Relaxed structures: F-43m ZnS(110) on R-3m CdCN2(11-20)

3 cells of ZnS(110) on 2 of CdCN2(11-20), with [001] along [1-10-1]; the film is strained by +1.1% and −3.8% in the plane and +1.3% along its normal. The learned potential PET-MAD placed the film on the substrate, for up to three pairs of terminations. DFT then relaxed up to 6 Å on each side of the interface, with the rest of the substrate held and the rest of the film rigid, and the same atoms of each slab alone.

The interface (22 C, 22 Cd, 44 N, 30 S and 30 Zn atoms), relaxed in r2SCAN+rVV10:
148
Lattice="5.2726 0 0 0.5382 11.2854 0 0 0 50.4" pbc="T T F"
N 0.442 2.125 6.584
C 1.457 2.818 6.573
N 2.471 3.514 6.583
N 3.347 7.767 6.584
C 4.363 8.461 6.573
N 5.377 9.156 6.583
Cd 2.912 5.641 6.784
Cd 0.545 11.284 6.784
Cd 4.093 2.823 8.203
Cd 1.725 8.466 8.203
C 2.644 0.001 8.387
N 3.726 0.571 8.398
N 4.466 5.076 8.405
C 0.277 5.644 8.387
N 1.359 6.213 8.398
N 2.099 10.719 8.405
Cd 0.002 0.001 10.131
N 0.326 2.33 10.075
C 1.452 2.821 10.08
N 2.578 3.315 10.075
Cd 2.908 5.643 10.131
N 3.232 7.972 10.075
C 4.358 8.464 10.08
N 5.483 8.958 10.075
C 2.636 0 11.846
N 3.77 0.476 11.846
Cd 4.089 2.821 11.846
N 4.407 5.167 11.846
C 0.269 5.643 11.846
N 1.403 6.119 11.846
Cd 1.722 8.464 11.846
N 2.04 10.81 11.846
Cd 0 0 13.612
N 0.319 2.346 13.612
C 1.453 2.821 13.612
N 2.587 3.297 13.612
Cd 2.905 5.643 13.612
N 3.224 7.988 13.612
C 4.358 8.464 13.612
N 5.492 8.94 13.612
C 2.636 0 15.379
N 3.77 0.476 15.379
Cd 4.089 2.821 15.379
N 4.407 5.167 15.379
C 0.269 5.643 15.379
N 1.403 6.119 15.379
Cd 1.722 8.464 15.379
N 2.04 10.81 15.379
Cd 0 0 17.145
N 0.319 2.346 17.145
C 1.453 2.821 17.145
N 2.587 3.297 17.145
Cd 2.905 5.643 17.145
N 3.224 7.988 17.145
C 4.358 8.464 17.145
N 5.492 8.94 17.145
C 2.636 0 18.912
N 3.77 0.476 18.912
Cd 4.089 2.821 18.912
N 4.407 5.167 18.912
C 0.269 5.643 18.912
N 1.403 6.119 18.912
Cd 1.722 8.464 18.912
N 2.04 10.81 18.912
N 5.403 8.973 20.542
N 0.359 2.316 20.606
C 4.282 8.489 20.64
Cd 5.268 0.004 20.664
C 1.489 2.798 20.664
N 2.613 3.288 20.726
Cd 2.873 5.636 20.666
N 3.159 7.993 20.737
N 4.35 5.194 22.405
C 5.472 5.666 22.437
Cd 1.569 8.432 22.391
N 3.724 0.562 22.463
Cd 4.242 2.866 22.464
N 1.343 6.135 22.47
N 2.088 10.701 22.487
C 3.179 11.276 22.478
N 4.985 9.064 23.558
N 0.859 2.293 23.67
C 1.861 2.782 24.098
C 4.23 8.265 24.075
Cd 0.55 11.216 24.083
Cd 2.631 5.525 24.236
N 2.953 3.314 24.467
N 3.471 7.494 24.685
S 0.277 4.992 26.107
Zn 4.048 3.15 26.153
S 5.161 1.079 26.351
Zn 4.432 7.026 26.451
S 0.669 8.754 26.455
Zn 4.7 10.464 27.07
Zn 1.423 4.963 28.124
Zn 1.32 1.266 28.232
S 2.759 3.062 28.161
S 2.989 6.732 28.266
Zn 1.725 8.617 28.438
S 3.011 10.565 28.483
S 5.295 1.2 30.193
Zn 3.989 3.113 30.16
S 0.234 4.888 30.163
Zn 4.217 6.785 30.223
S 5.612 8.653 30.276
Zn 4.45 10.642 30.298
Zn 1.307 1.198 32.141
S 2.736 3.031 32.141
Zn 1.486 4.96 32.141
S 2.916 6.793 32.141
Zn 1.665 8.722 32.141
S 3.095 10.555 32.141
S 5.283 1.15 34.064
Zn 4.033 3.079 34.065
S 5.462 4.912 34.064
Zn 4.212 6.841 34.065
S 5.642 8.674 34.064
Zn 4.391 10.603 34.065
Zn 1.307 1.198 35.988
S 2.736 3.031 35.987
Zn 1.486 4.96 35.988
S 2.916 6.793 35.987
Zn 1.665 8.722 35.988
S 3.095 10.555 35.987
S 5.283 1.15 37.911
Zn 4.033 3.079 37.911
S 5.462 4.912 37.911
Zn 4.212 6.841 37.911
S 5.642 8.674 37.911
Zn 4.391 10.603 37.911
Zn 1.318 1.21 39.804
Zn 1.497 4.971 39.804
Zn 1.677 8.733 39.804
S 2.752 3.04 39.854
S 2.932 6.802 39.854
S 3.111 10.564 39.854
S 5.276 1.159 41.725
S 5.456 4.92 41.725
S 5.635 8.682 41.725
Zn 4.019 3.083 41.839
Zn 4.198 6.845 41.839
Zn 4.378 10.607 41.839
Zn 1.683 1.228 43.24
Zn 1.862 4.989 43.24
Zn 2.042 8.751 43.24
S 2.833 3.058 43.814
S 3.012 6.819 43.814
S 3.192 10.581 43.814

The strained slab of F-43m ZnS(110) alone (30 S and 30 Zn atoms), relaxed in r2SCAN+rVV10:
60
Lattice="5.2726 0 0 0.5382 11.2854 0 0 0 30.72" pbc="T T F"
S 0.075 1.173 6.571
S 0.254 4.935 6.571
S 0.433 8.696 6.571
Zn 4.378 3.104 7.146
Zn 4.557 6.867 7.145
Zn 4.737 10.628 7.145
Zn 1.261 1.198 8.547
Zn 1.44 4.96 8.547
Zn 1.62 8.722 8.547
S 2.699 3.035 8.663
S 2.877 6.797 8.663
S 3.057 10.559 8.663
S 5.268 1.155 10.536
S 5.447 4.918 10.536
S 5.627 8.679 10.535
Zn 4.013 3.087 10.582
Zn 4.192 6.849 10.582
Zn 4.371 10.61 10.582
Zn 1.272 1.194 12.477
S 2.702 3.027 12.477
Zn 1.452 4.956 12.477
S 2.881 6.789 12.477
Zn 1.631 8.718 12.477
S 3.061 10.55 12.477
S 5.249 1.146 14.4
Zn 3.998 3.075 14.4
S 5.428 4.908 14.4
Zn 4.178 6.837 14.4
S 5.607 8.669 14.4
Zn 4.357 10.598 14.4
Zn 1.272 1.194 16.324
S 2.702 3.027 16.323
Zn 1.452 4.956 16.324
S 2.881 6.789 16.323
Zn 1.631 8.718 16.324
S 3.061 10.55 16.323
S 5.249 1.146 18.247
Zn 3.998 3.075 18.247
S 5.428 4.908 18.247
Zn 4.178 6.837 18.247
S 5.607 8.669 18.247
Zn 4.357 10.598 18.247
Zn 1.283 1.205 20.14
Zn 1.463 4.967 20.14
Zn 1.642 8.729 20.14
S 2.718 3.036 20.189
S 2.897 6.798 20.189
S 3.077 10.559 20.189
S 5.242 1.154 22.06
S 5.421 4.916 22.06
S 5.601 8.678 22.06
Zn 3.985 3.079 22.175
Zn 4.164 6.841 22.175
Zn 4.343 10.602 22.175
Zn 1.649 1.223 23.576
Zn 1.828 4.985 23.576
Zn 2.007 8.747 23.576
S 2.798 3.053 24.149
S 2.978 6.815 24.149
S 3.157 10.577 24.149
